Relaxed structures: amorphous Sb38Ga9Te53

A learned potential made each cell by melting and quenching, and DFT then relaxed it at 0 K.

A cell of the glass, with its volume free (Ga9Sb37Te52), relaxed in r2SCAN+rVV10:
98
Lattice="15.031 0 0 0 15.031 0 0 0 15.031" pbc="T T T"
Te 9.781 13.701 0.148
Te 14.592 8.723 0.195
Te 5.048 7.561 0.586
Ga 13.691 11.23 0.713
Te 0.197 13.362 0.84
Sb 10.089 2.656 0.899
Sb 3.162 12.778 0.944
Te 13.211 4.871 1.332
Te 8.645 8.727 1.347
Te 7.492 1.965 1.82
Sb 6.223 4.707 1.828
Sb 12.345 7.865 1.83
Te 6.283 12.13 1.815
Te 0.597 1.873 1.977
Te 2.237 5.782 2.022
Sb 11.733 0.448 2.051
Sb 3.18 3.041 2.124
Sb 8.726 6.139 2.64
Te 2.199 10.183 2.563
Te 12.022 10.815 2.606
Sb 4.988 9.685 3.055
Te 3.275 14.356 3.283
Sb 14.245 13.324 3.671
Te 9.731 14.396 3.698
Sb 0.206 5.302 3.98
Te 14.139 7.892 3.993
Ga 5.5 13.139 4.128
Te 12.635 1.999 4.511
Sb 0.266 0.858 4.565
Te 7.816 7.96 4.636
Sb 5.701 4.424 4.744
Sb 1.756 12.15 4.704
Te 3.311 2.953 4.914
Sb 4.535 7.099 4.87
Te 9.144 3.841 4.995
Te 6.684 0.117 5.215
Sb 11.649 5.061 5.453
Te 4.853 11.045 5.571
Ga 11.116 0.15 5.756
Te 1.929 6.711 5.902
Sb 12.652 10.838 6.565
Te 11.021 7.558 6.73
Te 13.112 13.624 6.661
Te 0.443 10.347 6.827
Te 9.052 11.833 6.838
Te 2.763 14.075 7.088
Ga 7.958 14.197 7.25
Ga 8.253 3.286 7.429
Sb 8.01 7.73 7.493
Te 5.066 7.522 7.629
Te 14.898 4.373 7.71
Te 5.826 2.399 7.75
Te 9.757 0.981 7.975
Sb 1.695 1.496 8.035
Sb 12.137 3.858 8.051
Sb 14.566 7.144 8.285
Sb 6.195 11.065 8.471
Ga 1.552 12.209 8.498
Sb 4.121 4.334 8.933
Te 8.472 5.349 9.108
Te 6.041 13.909 9.103
Sb 11.848 6.496 9.269
Te 12.21 10.3 9.343
Ga 9.755 11.258 9.305
Te 14.354 0.571 9.361
Te 3.517 10.626 9.623
Te 3.1 2.074 10.363
Sb 14.963 13.019 10.44
Te 7.857 9.901 10.498
Sb 1.08 6.798 10.702
Te 9.998 13.43 10.93
Sb 5.932 4.713 11.166
Sb 0.728 9.62 11.342
Ga 7.392 13.932 11.345
Te 10.509 3.52 11.42
Te 5.151 7.453 11.367
Sb 14.048 2.715 11.468
Ga 3.653 11.951 11.936
Te 2.05 14.009 12.021
Te 13.745 5.888 12.052
Te 10.042 7.873 12.146
Te 7.308 1.28 12.531
Sb 13.254 8.913 12.678
Te 6.141 12.24 12.96
Sb 10.028 11.697 13.239
Te 12.854 11.794 13.216
Sb 10.2 1.238 13.344
Te 4.014 4.012 13.356
Sb 3.32 6.791 13.435
Sb 10.659 5.477 13.468
Te 2.557 10.027 13.46
Sb 1.006 2.524 13.6
Te 13.396 1.152 13.688
Sb 7.458 7.97 13.899
Te 7.894 5.147 14.101
Sb 0.309 5.216 14.602
Te 3.817 0.38 14.693
Sb 6.499 14.679 14.903

A cell of the glass, with its volume free (Ga9Sb39Te54), relaxed in r2SCAN+rVV10:
102
Lattice="15.2238 0 0 0 15.2238 0 0 0 15.2238" pbc="T T T"
Te 1.143 0.117 0.095
Sb 4.442 7.148 0.062
Sb 0.489 7.511 0.064
Te 11.606 8.087 0.145
Sb 3.04 3.552 0.433
Sb 5.225 13.075 0.372
Sb 12.552 4.655 0.523
Sb 7.155 8.395 0.568
Sb 8.44 1.585 0.756
Sb 1.55 12.664 0.943
Te 2.565 9.122 1.219
Te 12.567 13.451 1.335
Te 15.098 5.297 1.799
Sb 13.698 9.353 1.869
Sb 3.862 1.276 2.027
Te 9.617 10.04 2.028
Te 7.789 13.681 1.984
Ga 6.178 4.582 2.135
Te 8.055 6.397 2.347
Te 3.687 5.612 2.368
Sb 14.815 0.661 2.471
Sb 10.725 1.095 2.635
Te 10.947 3.909 3.038
Sb 11.911 11.312 3.098
Te 5.872 9.763 3.423
Te 5.982 2.43 3.607
Sb 3.636 11.501 3.58
Te 12.34 7.327 3.832
Te 0.259 13.472 3.843
Te 1.609 2.067 3.98
Sb 8.157 11.291 4.143
Te 4.844 13.985 4.145
Te 9.19 0.358 4.893
Te 0.153 9.874 4.856
Sb 12.898 4.072 5.142
Sb 3.07 7.789 5.108
Te 13.366 1.296 5.408
Te 8.601 4.312 5.612
Te 5.47 6.383 5.557
Ga 14.386 7.519 5.572
Sb 2.018 14.797 5.691
Te 1.186 5.862 5.769
Te 8.802 8.85 5.906
Ga 11.492 8.814 5.872
Sb 12.907 11.169 6.028
Sb 3.244 11.809 6.474
Te 5.936 12.669 6.668
Sb 4.708 4.009 6.853
Sb 11.038 0.871 7.008
Sb 10.867 3.841 7.224
Te 10.46 12.449 7.39
Te 15.008 14.11 7.517
Sb 6.888 0.813 7.617
Te 12.69 7.234 7.621
Te 3.116 9.165 7.709
Te 0.993 2.986 7.865
Ga 8.91 10.414 8.001
Sb 7.304 3.649 8.079
Te 14.052 10.414 8.745
Te 4.224 0.619 8.774
Sb 13.8 3.867 8.982
Te 7.214 7.153 9.039
Ga 5.451 9.065 9.051
Te 6.763 11.343 9.232
Te 3.71 5.087 9.357
Ga 11.672 11.397 9.512
Ga 0.302 12.448 9.531
Sb 0.7 0.751 9.643
Te 8.723 15.165 9.584
Te 10.341 9.035 9.795
Te 0.485 6.862 9.892
Te 2.866 11.994 9.887
Te 13.178 1.33 10.101
Ga 4.079 2.662 10.446
Sb 5.773 6.153 11.241
Te 6.529 2.845 11.433
Sb 15.041 4.657 11.537
Te 11.491 5.458 11.53
Te 4.487 8.749 11.556
Sb 13.375 8.866 11.594
Te 11.495 12.907 11.578
Ga 1.928 7.995 11.741
Te 15.001 13.694 11.825
Sb 2.634 13.976 11.932
Sb 7.03 0.088 12.005
Te 1.889 2.488 11.982
Sb 9.085 9.928 12.206
Sb 11.038 2.772 12.603
Te 0.511 10.008 12.627
Te 8.309 7.401 13.26
Sb 11.728 10.58 13.394
Te 2.104 5.989 13.457
Sb 13.223 6.606 13.453
Te 6.846 11.828 13.615
Sb 9.446 0.134 13.692
Te 3.106 11.863 13.798
Te 13.302 2.322 14.276
Te 5.134 0.448 14.551
Te 9.471 3.966 14.644
Te 5.674 4.158 14.78
Sb 9.216 12.723 14.962
Sb 14.233 11.622 15.099

A cell of the glass, with its volume free (Ga9Sb37Te52), relaxed in r2SCAN+rVV10:
98
Lattice="15.0233 0 0 0 15.0233 0 0 0 15.0233" pbc="T T T"
Sb 4.746 0.956 0.124
Te 14.205 6.903 0.351
Te 8.164 9.637 0.513
Te 9.899 2.378 0.644
Ga 1.632 7.846 0.607
Te 10.594 6.458 0.949
Sb 5.932 12.279 0.857
Te 12.455 10.37 0.998
Ga 11.967 13.039 1.031
Te 6.487 4.982 1.068
Te 2.278 1.993 1.682
Te 1.572 10.226 1.684
Sb 12.203 3.344 1.914
Te 2.982 6.03 2.126
Te 9.705 13.497 2.237
Te 3.787 13.591 2.174
Te 14.057 13.815 2.382
Te 5.045 9.427 2.469
Te 6.792 1.604 2.639
Sb 7.466 7.96 2.73
Sb 0.446 4.987 3.348
Sb 10.655 10.424 3.257
Sb 13.054 1.094 3.608
Sb 4.251 2.806 3.638
Sb 11.874 7.764 3.759
Sb 10.338 0.345 4.238
Sb 5.176 0.067 4.293
Te 8.867 4.522 4.382
Te 0.872 7.523 4.466
Te 7.036 12.39 4.699
Sb 12.845 11.717 4.755
Te 3.913 9.415 5.017
Te 1.675 3.343 5.319
Te 8.302 9.023 5.308
Te 5.128 5.997 5.381
Te 13.127 5.077 5.505
Te 2.536 13.195 5.525
Sb 10.021 6.731 5.731
Ga 4.798 11.689 5.926
Sb 6.848 3.959 6.339
Te 12.486 9.167 6.254
Sb 11.132 13.532 6.328
Sb 12.196 2.564 6.375
Te 7.774 0.874 6.966
Sb 2.825 5.416 6.982
Sb 14.544 7.249 7.002
Sb 8.351 13.016 7.229
Te 14.309 0.824 7.257
Sb 0.733 12.4 7.506
Te 1.698 9.667 7.69
Sb 6.351 8.03 7.753
Sb 4.242 14.32 8.345
Te 3.983 3.24 8.419
Sb 7.991 5.758 8.421
Te 5.361 11.699 8.536
Te 9.968 10.478 8.58
Te 10.954 3.093 8.84
Te 12.154 7.193 9.111
Sb 12.27 14.999 9.119
Sb 1.419 2.152 9.538
Te 4.197 7.122 9.548
Ga 7.777 1.171 9.574
Te 0.289 4.749 9.563
Ga 12.694 4.792 9.925
Te 1.955 13.55 9.858
Sb 7.882 9.271 10.039
Sb 2.824 9.467 10.299
Te 13.274 12.367 10.285
Te 9.271 14.223 10.418
Te 5.366 0.692 10.565
Sb 6.379 4.868 10.735
Sb 9.633 7.106 10.812
Ga 10.933 11.004 10.99
Te 13.877 1.247 11.224
Te 8.503 3.01 11.36
Sb 0.856 7.853 11.72
Sb 7.053 13.118 11.77
Te 2.242 2.363 12.318
Te 11.604 8.699 12.356
Ga 13.947 13.886 12.418
Te 11.965 4.936 12.513
Te 7.121 6.951 12.59
Te 0.053 10.337 12.744
Te 9.048 11.33 12.797
Sb 3.255 14.767 12.82
Sb 11.57 2.019 13.222
Sb 14.67 4.933 13.447
Te 3.044 7.423 13.435
Te 4.433 11.4 13.6
Te 11.633 13.985 13.658
Sb 5.108 3.662 13.899
Te 0.894 13.832 14.235
Te 7.225 14.568 14.239
Sb 8.656 5.061 14.362
Ga 1.888 11.273 14.364
Ga 10.562 8.854 14.804
Te 13.937 2.378 14.861
Sb 2.527 4.291 14.954

A cell of the glass, with its volume free (Ga9Sb39Te54), relaxed in r2SCAN+rVV10:
102
Lattice="15.1761 0 0 0 15.1761 0 0 0 15.1761" pbc="T T T"
Te 14.32 5.497 0.008
Sb 3.988 11.988 0.249
Te 1.267 1.992 0.745
Te 5.827 9.777 0.714
Te 9.557 0.488 0.868
Te 2.904 6.775 0.99
Te 9.938 4.875 1.417
Ga 13.521 7.527 1.379
Sb 14.287 0.256 1.545
Te 0.035 9.489 1.684
Te 11.981 12.989 1.67
Sb 11.726 2.802 2.231
Te 5.804 13.397 2.252
Sb 0.964 4.235 2.614
Te 5.759 2.416 2.692
Sb 9.505 12.124 2.772
Sb 3.817 0.302 2.871
Te 4.761 6.511 3.062
Sb 8.07 0.659 3.247
Ga 5.285 9.071 3.227
Sb 13.336 11 3.211
Sb 10.75 9.539 3.272
Ga 13.625 4.138 3.615
Te 12.479 6.595 3.63
Te 0.525 13.913 3.579
Te 3.368 10.604 4.246
Te 10.158 2.362 4.531
Te 7.887 5.727 4.508
Te 1.831 2.317 4.57
Te 7.374 9.796 4.62
Te 1.331 6.715 4.898
Sb 13.82 0.045 5.245
Sb 14.154 8.322 5.225
Te 9.928 13.588 5.155
Sb 5.341 12.377 5.605
Sb 3.495 14.626 5.703
Sb 12.663 12.591 5.923
Sb 10.198 5.249 6.139
Ga 7.362 7.661 6.122
Te 11.149 9.715 6.107
Te 7.138 2.337 6.198
Te 13.502 3.585 6.161
Sb 3.581 3.834 6.202
Te 0.336 11.447 6.626
Ga 0.06 5.429 6.834
Sb 2.956 9.188 6.852
Te 4.971 7.129 7.299
Sb 4.759 1.437 7.46
Sb 9.139 11.833 7.533
Te 0.039 0.52 7.633
Te 9.552 7.757 7.655
Te 13.522 7.248 7.779
Te 7.322 14.044 7.85
Te 10.995 1.072 7.992
Te 4.531 11.207 8.105
Sb 1.777 13.472 8.059
Te 1.787 4.233 8.376
Te 11.774 12.633 8.649
Sb 8.408 1.973 8.689
Te 9.329 4.731 8.794
Sb 14.203 10.273 9.14
Te 5.571 3.903 9.714
Te 1.218 8.352 9.797
Te 2.519 1.072 10.13
Sb 3.732 6.101 10.053
Te 8.19 10.802 10.336
Ga 7.013 13.221 10.312
Te 13.864 3.624 10.463
Sb 11.796 1.642 10.674
Sb 13.756 14.621 10.741
Te 0.629 12.138 10.77
Sb 12.578 6.181 11.058
Sb 2.885 10.332 11.065
Te 4.607 13.577 11.244
Te 11.979 9.462 11.269
Ga 4.14 2.584 11.522
Ga 0.701 0.61 11.941
Sb 10.323 12.02 11.87
Te 8.661 14.658 11.878
Te 5.275 7.949 11.968
Sb 7.111 5.508 12.317
Te 9.375 3.462 12.529
Te 2.721 4.594 12.618
Sb 14.875 6.964 12.742
Te 9 7.536 12.723
Sb 5.658 11.748 13.08
Sb 15.046 2.815 13.207
Sb 12.666 14.049 13.31
Te 5.417 1.609 13.601
Sb 11.022 5.71 13.553
Sb 13.643 9.53 13.576
Te 1.978 14.262 13.734
Te 2.115 9.903 13.782
Te 12.613 1.601 14.12
Sb 7.534 13.605 14.306
Ga 4.145 8.269 14.375
Te 9.27 11.314 14.383
Sb 4.226 3.795 15.045
Sb 14.903 13.174 14.954
Te 6.487 5.587 15.124
Sb 8.234 3.059 15.174
Te 11.517 8.516 15.161

A cell of the glass, with its volume free (Ga9Sb37Te52), relaxed in r2SCAN+rVV10:
98
Lattice="15.0085 0 0 0 15.0085 0 0 0 15.0085" pbc="T T T"
Te 10.947 8.178 0.041
Sb 5.21 13.695 0.121
Te 14.774 0.726 0.152
Sb 11.576 1.242 0.537
Ga 10.057 10.662 0.642
Te 12.111 4.185 0.784
Sb 3.635 10.341 0.901
Sb 8.605 1.267 1.149
Sb 6.166 3.442 1.136
Te 3.809 5.172 1.325
Te 9.44 4.776 1.742
Te 14.529 10.136 1.65
Te 6.982 7.478 1.882
Sb 2.126 2.991 2.027
Sb 6.386 10.383 1.995
Te 2.544 13.334 2.459
Sb 14.741 14.181 2.606
Sb 8.827 13.79 2.712
Te 2.615 8.61 2.85
Te 6.016 13.458 2.83
Te 9.622 10.639 3.249
Ga 13.059 3.573 3.269
Te 12.074 1.131 3.373
Sb 11.388 7.31 3.383
Te 0.457 4.703 3.635
Sb 4.786 7.103 3.905
Te 4.522 1.962 4.029
Sb 9.343 3.441 4.218
Sb 8.645 7.954 4.186
Sb 12.938 11.806 4.164
Ga 2.969 14.839 4.595
Te 0.508 0.794 4.797
Te 11.656 4.984 5.104
Te 14.731 8.111 5.245
Te 7.416 5.15 5.303
Te 5.781 9.499 5.334
Sb 12.163 9.255 5.458
Te 8.408 14.259 5.497
Sb 2.984 11.053 5.561
Te 0.033 11.555 6.098
Sb 11.977 13.818 6.147
Ga 1.296 4.449 6.216
Te 2.974 6.404 6.496
Sb 8.641 11.507 6.489
Sb 4.824 3.331 6.573
Te 4.007 13.497 6.557
Te 2.213 2.314 7.398
Sb 14.651 14.038 7.382
Sb 6.494 7.676 7.46
Te 14.15 4.946 7.642
Te 9.262 8.447 7.678
Te 6.402 1.258 7.757
Sb 0.651 7.87 7.935
Te 2.537 10.118 8.206
Sb 10.91 12.147 8.217
Te 9.925 3.832 8.45
Te 6.821 11.827 8.718
Te 13.068 9.076 8.987
Te 9.876 14.676 8.996
Sb 11.632 6.691 9.112
Te 13.32 1.562 9.362
Te 5.969 5.027 9.446
Sb 5.861 9.369 9.749
Sb 7.663 2.78 9.79
Sb 2.523 14.104 9.947
Sb 0.19 3.738 9.992
Te 14.181 12.572 9.961
Ga 8.454 8.986 10.228
Ga 11.491 3.193 10.455
Sb 5.377 14.116 10.7
Sb 3.831 2.657 10.753
Te 2.198 6.474 10.844
Te 13.054 5.165 11.375
Te 9.849 6.925 11.405
Sb 2.068 11.651 11.442
Te 9.631 10.971 11.506
Sb 13.52 14.772 11.607
Sb 10.569 14.337 11.729
Te 1.805 0.988 11.929
Sb 5.64 6.01 12.21
Te 4.906 11.815 12.27
Sb 5.957 1.437 12.361
Te 10.28 2.078 12.46
Ga 11.033 9.053 12.518
Te 13.631 9.604 12.508
Sb 3.201 4.597 12.768
Sb 1.773 8.35 12.967
Te 0.968 12.912 13.72
Te 7.385 4.458 13.761
Te 4.442 8.433 13.914
Te 7.925 14.255 14.328
Te 7.689 10.575 14.465
Ga 13.908 11.483 14.489
Te 4.381 1.514 14.817
Te 0.134 3.561 14.809
Te 0.558 6.634 14.937
Ga 13.61 8.415 14.928
Te 11.589 12.705 14.871

A cell of the glass, with its volume free (Ga9Sb39Te54), relaxed in r2SCAN+rVV10:
102
Lattice="15.2938 0 0 0 15.2938 0 0 0 15.2938" pbc="T T T"
Sb 13.978 0.272 0.276
Sb 4.064 7.175 0.336
Te 9.847 14.959 0.837
Te 5.654 13.829 0.977
Te 13.546 4.197 1.053
Te 2.616 5.016 1.3
Te 13.641 8.331 1.275
Te 10.03 7.26 1.603
Te 6.177 2.46 1.731
Sb 0.022 10.508 1.719
Ga 7.445 0.177 1.845
Sb 11.239 9.813 1.938
Te 1.632 13.576 1.882
Sb 3.696 0.393 2.158
Te 13.226 12.373 2.6
Te 4.616 10.979 2.829
Te 10.228 3.78 3.182
Te 6.086 5.721 3.301
Sb 14.799 15.078 3.277
Sb 7.27 8.279 3.541
Te 8.975 11.5 3.495
Sb 10.443 13.986 3.483
Sb 3.291 8.488 3.56
Te 1.334 2.081 3.716
Ga 10.688 6.269 3.904
Sb 7.716 3.176 4.323
Te 0.856 9.714 4.436
Sb 2.634 12.35 4.423
Te 8.03 0.051 4.467
Te 13.225 6.126 4.697
Te 2.04 5.768 4.887
Te 4.397 14.654 4.969
Te 12.535 1.642 5.069
Ga 4.54 5.357 5.486
Sb 5.305 9.304 5.451
Te 9.126 7.673 5.653
Ga 10.035 10.266 5.702
Te 12.619 10.292 5.673
Te 4.847 2.76 5.931
Te 0.245 13.856 5.861
Sb 2.171 0.788 6.093
Ga 13.046 7.935 6.626
Sb 12.221 4.277 6.916
Te 11.406 13.813 6.921
Te 8.597 4.007 7.039
Sb 9.747 1.234 7.118
Ga 1.261 5.539 7.342
Te 5.523 6.989 7.295
Sb 3.135 11.03 7.444
Sb 13.451 0.465 7.46
Te 8.676 11.08 7.786
Te 0.173 7.984 7.913
Te 14.788 3.741 8.039
Te 11.504 6.837 8.438
Sb 6.242 2.733 8.472
Te 7.508 0.231 8.63
Sb 0.423 11.171 8.646
Te 3.271 4.9 8.916
Sb 3.567 8.583 9.137
Te 4.476 12.833 9.126
Te 11.568 2.073 9.155
Sb 10.336 12.737 9.339
Te 3.837 1.035 9.657
Te 0.224 13.826 9.921
Te 6.186 9.152 10.036
Te 12.333 10.846 10.022
Sb 14.147 6.632 10.188
Sb 8.389 5.889 10.283
Sb 1.887 3.037 10.544
Ga 2.506 12.891 10.927
Te 1.715 10.314 11.073
Te 5.957 4.964 11.449
Ga 13.509 12.697 11.506
Te 1.432 6.239 11.625
Sb 9.596 3.678 11.729
Sb 9.15 8.252 11.822
Sb 5.41 11.272 11.798
Te 12.104 4.951 11.954
Te 7.904 12.643 12.01
Ga 4.629 0.711 12.168
Sb 13.614 8.772 12.158
Te 11.762 14.461 12.284
Te 14.286 2.459 12.351
Sb 4.954 7.305 12.793
Te 7.101 1.136 12.935
Te 3.381 2.953 13.07
Te 3.536 13.809 13.147
Sb 0.315 0.051 13.242
Sb 11.417 7.306 13.399
Te 14.734 11.907 13.728
Sb 0.092 7.287 13.941
Sb 7.515 7.649 14.142
Sb 6.401 3.553 14.203
Te 9.061 4.527 14.381
Sb 12.387 2.401 14.474
Te 10.468 10.498 14.505
Te 6.036 10.107 14.565
Sb 0.558 4.244 14.728
Te 2.122 9.099 14.765
Sb 8.129 12.139 14.821
Sb 12.457 13.185 14.904
Sb 1.806 1.599 15.121
